Relaxed structures: F-43m AlSb(110) on P4/nmm BaHBr(001)

3 cells of AlSb(110) on 4 of BaHBr(001), with [001] along [110]; the film is strained by +3.6% and −2.3% in the plane and −0.9% along its normal. The learned potential PET-MAD placed the film on the substrate, for up to three pairs of terminations. DFT then relaxed up to 6 Å on each side of the interface, with the rest of the substrate held and the rest of the film rigid, and the same atoms of each slab alone.

The interface (33 Al, 24 Ba, 24 Br, 24 H and 33 Sb atoms), relaxed in r2SCAN+rVV10:
138
Lattice="4.5178 4.5178 0 -9.0355 9.0355 0 0 0 60.48" pbc="T T F"
Br -2.26 4.52 7.828
Br 2.258 4.52 7.828
Br -6.777 9.038 7.828
Br -2.26 9.038 7.828
Ba 0 2.261 9.001
Ba -4.517 6.779 9.001
Ba 0 6.779 9.001
Ba -4.517 11.296 9.001
H 0 0 10.412
H 2.254 2.257 10.413
H -4.518 4.518 10.412
H 0 4.518 10.412
H -2.264 6.775 10.413
H 2.254 6.775 10.413
H -4.518 9.035 10.412
H -2.264 11.293 10.413
Ba -2.264 4.521 11.83
Ba 2.254 4.521 11.83
Ba -6.781 9.038 11.83
Ba -2.264 9.038 11.83
Br 0 2.259 12.916
Br -4.518 6.777 12.916
Br 0 6.777 12.916
Br -4.518 11.294 12.916
Br -2.259 4.518 15.206
Br 2.259 4.518 15.206
Br -6.777 9.036 15.206
Br -2.259 9.036 15.206
Ba 0 2.259 16.303
Ba -4.518 6.777 16.303
Ba 0 6.777 16.303
Ba -4.518 11.294 16.303
H 0 0 17.73
H -2.259 2.259 17.73
H 2.259 2.259 17.73
H -4.518 4.518 17.73
H 0 4.518 17.73
H -6.777 6.777 17.73
H -2.259 6.777 17.73
H -4.518 9.036 17.73
Ba -2.259 4.518 19.158
Ba 2.259 4.518 19.158
Ba -6.777 9.036 19.158
Ba -2.259 9.036 19.158
Br 0 2.259 20.255
Br -4.518 6.777 20.255
Br 0 6.777 20.255
Br -4.518 11.294 20.255
Br -2.259 4.518 22.545
Br 2.259 4.518 22.545
Br -6.777 9.036 22.545
Br -2.259 9.036 22.545
Ba 0.002 2.257 23.605
Ba -4.521 6.777 23.614
Ba 0.01 6.775 23.679
Ba -4.521 11.302 23.674
H -4.511 4.548 25.009
H -6.756 6.79 25.022
H -2.286 6.771 25.02
H -4.533 9.015 25.032
H -0.013 0.046 25.077
H -2.201 2.237 25.063
H 2.216 2.273 25.082
H 0.026 4.467 25.07
Ba -2.253 4.526 26.424
Ba -6.77 9.037 26.448
Ba 2.259 4.511 26.546
Ba -2.268 9.031 26.453
Br 0 6.845 27.339
Br -4.451 11.283 27.409
Br -4.55 6.723 27.599
Br -0.058 2.244 27.848
Sb -3.1 8.542 30.63
Sb -0.138 5.452 30.684
Sb -6.181 11.541 30.665
Al 0.377 2.981 31.373
Al -2.569 6.087 31.414
Al -5.55 9.106 31.403
Al -2.147 9.511 32.944
Sb -4.029 4.603 33.037
Al 0.825 6.463 32.964
Sb -7.032 7.637 33.028
Al -5.174 12.479 32.961
Sb -1.056 1.557 33.053
Al 0.118 2.732 35.184
Sb -0.246 5.383 35.18
Al -2.891 5.754 35.194
Sb -3.244 8.408 35.156
Al -5.896 8.762 35.197
Sb -6.263 11.405 35.175
Sb -1.001 1.614 37.34
Sb -4.013 4.625 37.34
Al 0.872 6.499 37.34
Sb -7.025 7.637 37.34
Al -2.14 9.51 37.34
Al -5.152 12.522 37.34
Al 0.119 2.734 39.5
Sb -0.248 5.378 39.501
Al -2.893 5.746 39.5
Sb -3.26 8.39 39.501
Al -5.905 8.758 39.5
Sb -6.272 11.402 39.501
Sb -1.001 1.614 41.661
Sb -4.013 4.625 41.661
Al 0.872 6.499 41.66
Sb -7.025 7.637 41.661
Al -2.14 9.51 41.66
Al -5.152 12.522 41.66
Al 0.119 2.734 43.821
Sb -0.248 5.378 43.822
Al -2.893 5.746 43.821
Sb -3.26 8.39 43.822
Al -5.905 8.758 43.821
Sb -6.272 11.402 43.822
Sb -1.001 1.614 45.982
Sb -4.013 4.625 45.982
Al 0.872 6.499 45.982
Sb -7.025 7.637 45.982
Al -2.14 9.51 45.982
Al -5.152 12.522 45.982
Al 0.135 2.74 48.126
Al -2.877 5.751 48.126
Al -5.889 8.763 48.126
Sb -0.223 5.392 48.159
Sb -3.235 8.403 48.159
Sb -6.247 11.415 48.159
Sb -1.008 1.586 50.27
Sb -4.02 4.597 50.27
Sb -7.032 7.609 50.27
Al 0.862 6.469 50.388
Al -2.15 9.481 50.388
Al -5.161 12.493 50.388
Al 0.468 3.065 51.869
Al -2.544 6.077 51.869
Al -5.556 9.089 51.869
Sb -0.119 5.488 52.681
Sb -3.131 8.5 52.681
Sb -6.142 11.512 52.681

The strained slab of F-43m AlSb(110) alone (33 Al and 33 Sb atoms), relaxed in r2SCAN+rVV10:
66
Lattice="4.5178 4.5178 0 -9.0355 9.0355 0 0 0 35.84" pbc="T T F"
Sb -0.12 5.503 6.907
Sb -3.132 8.514 6.905
Sb -6.144 11.526 6.902
Al 0.463 3.079 7.712
Al -2.547 6.089 7.714
Al -5.56 9.1 7.712
Al 0.858 6.478 9.199
Al -2.157 9.491 9.199
Al -5.168 12.501 9.197
Sb -1.013 1.595 9.314
Sb -4.027 4.606 9.316
Sb -7.037 7.62 9.314
Sb -0.234 5.396 11.424
Sb -3.246 8.408 11.424
Sb -6.259 11.421 11.423
Al 0.126 2.746 11.457
Al -2.885 5.758 11.458
Al -5.898 8.771 11.457
Sb -1.01 1.62 13.598
Sb -4.022 4.632 13.598
Al 0.864 6.505 13.597
Sb -7.034 7.644 13.598
Al -2.148 9.517 13.597
Al -5.16 12.529 13.597
Al 0.11 2.74 15.758
Sb -0.257 5.385 15.758
Al -2.901 5.752 15.758
Sb -3.269 8.397 15.758
Al -5.913 8.764 15.758
Sb -6.281 11.409 15.758
Sb -1.01 1.62 17.919
Sb -4.022 4.632 17.919
Al 0.864 6.505 17.918
Sb -7.034 7.644 17.919
Al -2.148 9.517 17.918
Al -5.16 12.529 17.918
Al 0.11 2.74 20.078
Sb -0.257 5.385 20.079
Al -2.901 5.752 20.078
Sb -3.269 8.397 20.079
Al -5.913 8.764 20.078
Sb -6.281 11.409 20.079
Sb -1.01 1.62 22.24
Sb -4.022 4.632 22.24
Al 0.864 6.505 22.239
Sb -7.034 7.644 22.24
Al -2.148 9.517 22.239
Al -5.16 12.529 22.239
Al 0.126 2.746 24.384
Sb -0.232 5.398 24.416
Al -2.886 5.758 24.384
Sb -3.243 8.41 24.416
Al -5.897 8.77 24.384
Sb -6.255 11.422 24.416
Sb -1.016 1.592 26.527
Sb -4.028 4.604 26.527
Sb -7.04 7.616 26.527
Al 0.854 6.476 26.646
Al -2.158 9.487 26.646
Al -5.17 12.499 26.646
Al 0.459 3.071 28.127
Al -2.553 6.083 28.127
Al -5.564 9.095 28.127
Sb -0.127 5.495 28.938
Sb -3.139 8.507 28.938
Sb -6.151 11.519 28.938
